Relaxed surfaces of Pd7Se2 (P21/c)

Miller indices refer to the conventional cell with roughly a = 5.5 Å, b = 5.4 Å, c = 9.4 Å, beta = 93.6°. A slab's termination, or an adsorbate's site, needn't be the most stable one. Unless it was free, the lattice is the bulk crystal's, which may come from another functional.

A (113) slab with N added as an adsorbate (NPd42Se12), relaxed in RPBE with the first 29 atoms held:
55
Lattice="7.877 0 0 3.0665 15.5733 0 0 0 20.9501" pbc="T T F"
Se 5.98 2.15 5.747
Se 9.148 13.186 6.307
Pd 2.854 0.451 6.366
Pd 3.514 14.293 6.623
Pd 7.071 4.246 6.658
Pd 1.774 5.785 6.698
Pd 6.545 9.918 6.721
Pd 8.147 1.567 6.844
Pd 3.98 3.059 6.807
Pd 9.306 10.746 6.853
Pd 7.122 7.184 7.044
Pd 3.973 8.557 6.97
Pd 6.698 13.121 6.959
Pd 5.618 0.073 7.111
Se 9.354 8.277 7.094
Pd 4.189 11.598 7.075
Pd 4.719 5.756 7.304
Se 1.624 3.513 7.477
Se 5.267 14.807 8.332
Pd 10.017 12.976 8.712
Pd 6.012 2.886 8.796
Se 5.342 10.24 8.784
Pd 2.708 6.954 8.998
Pd 7.578 11.346 8.978
Pd 3.382 1.336 9.054
Pd 0 0 9.225
Pd 8.07 5.498 9.181
Pd 5.472 7.787 9.225
Pd 2.873 10.075 9.269
Pd 3.287 4.244 9.323
Pd 8.202 8.561 9.253
Pd 7.618 14.3 9.374
Se 5.637 5.272 9.534
Pd 4.869 12.732 9.64
Pd 0.988 2.619 9.771
Se 5.669 0.828 10.217
Se 9.284 12.011 10.97
Pd 6.76 3.967 11.348
Pd 5.376 15.515 11.327
Pd 4.222 2.567 11.439
Pd 7.055 7.008 11.424
Se 1.652 7.164 11.373
Pd 6.41 9.813 11.356
Pd 3.941 8.389 11.483
Pd 1.661 4.718 11.614
Pd 4.397 5.646 11.564
Pd 9.22 9.667 11.611
Pd 6.919 12.597 11.587
Pd 2.849 13.94 11.552
Pd 7.493 1.25 11.838
Pd 3.957 11.327 11.93
Pd 8.126 15.093 12.119
Se 1.839 2.321 12.226
N 4.866 9.717 12.475
Se 4.997 13.532 12.789

A (113) slab with N added as an adsorbate (NPd42Se12), relaxed in RPBE with the first 29 atoms held:
55
Lattice="7.877 0 0 3.0665 15.5733 0 0 0 20.9501" pbc="T T F"
Se 5.98 2.15 5.747
Se 9.148 13.186 6.307
Pd 2.854 0.451 6.366
Pd 3.514 14.293 6.623
Pd 7.071 4.246 6.658
Pd 1.774 5.785 6.698
Pd 6.545 9.918 6.721
Pd 8.147 1.567 6.844
Pd 3.98 3.059 6.807
Pd 9.306 10.746 6.853
Pd 7.122 7.184 7.044
Pd 3.973 8.557 6.97
Pd 6.698 13.121 6.959
Pd 5.618 0.073 7.111
Se 9.354 8.277 7.094
Pd 4.189 11.598 7.075
Pd 4.719 5.756 7.304
Se 1.624 3.513 7.477
Se 5.267 14.807 8.332
Pd 10.017 12.976 8.712
Pd 6.012 2.886 8.796
Se 5.342 10.24 8.784
Pd 2.708 6.954 8.998
Pd 7.578 11.346 8.978
Pd 3.382 1.336 9.054
Pd 0 0 9.225
Pd 8.07 5.498 9.181
Pd 5.472 7.787 9.225
Pd 2.873 10.075 9.269
Pd 8.232 8.58 9.229
Pd 3.263 4.237 9.32
Pd 7.627 14.279 9.39
Se 5.638 5.259 9.513
Pd 4.907 12.765 9.604
Pd 0.961 2.596 9.759
Se 5.652 0.814 10.2
Se 9.22 11.839 10.962
Pd 6.592 9.86 11.275
Pd 5.276 15.422 11.286
Pd 4.196 2.557 11.444
Pd 6.713 3.984 11.35
Pd 4.333 5.683 11.524
Se 2.093 7.044 11.545
Pd 7.142 7.034 11.534
Pd 10.527 13.907 11.527
Pd 1.573 4.652 11.603
Pd 9.442 9.457 11.597
Pd 6.886 12.61 11.608
Pd 3.879 11.329 11.715
Pd 7.439 1.247 11.839
Pd 4.259 8.499 11.786
Pd 8.027 15.16 12.128
Se 1.813 2.258 12.191
N 6.071 8.392 12.391
Se 4.836 13.406 12.693
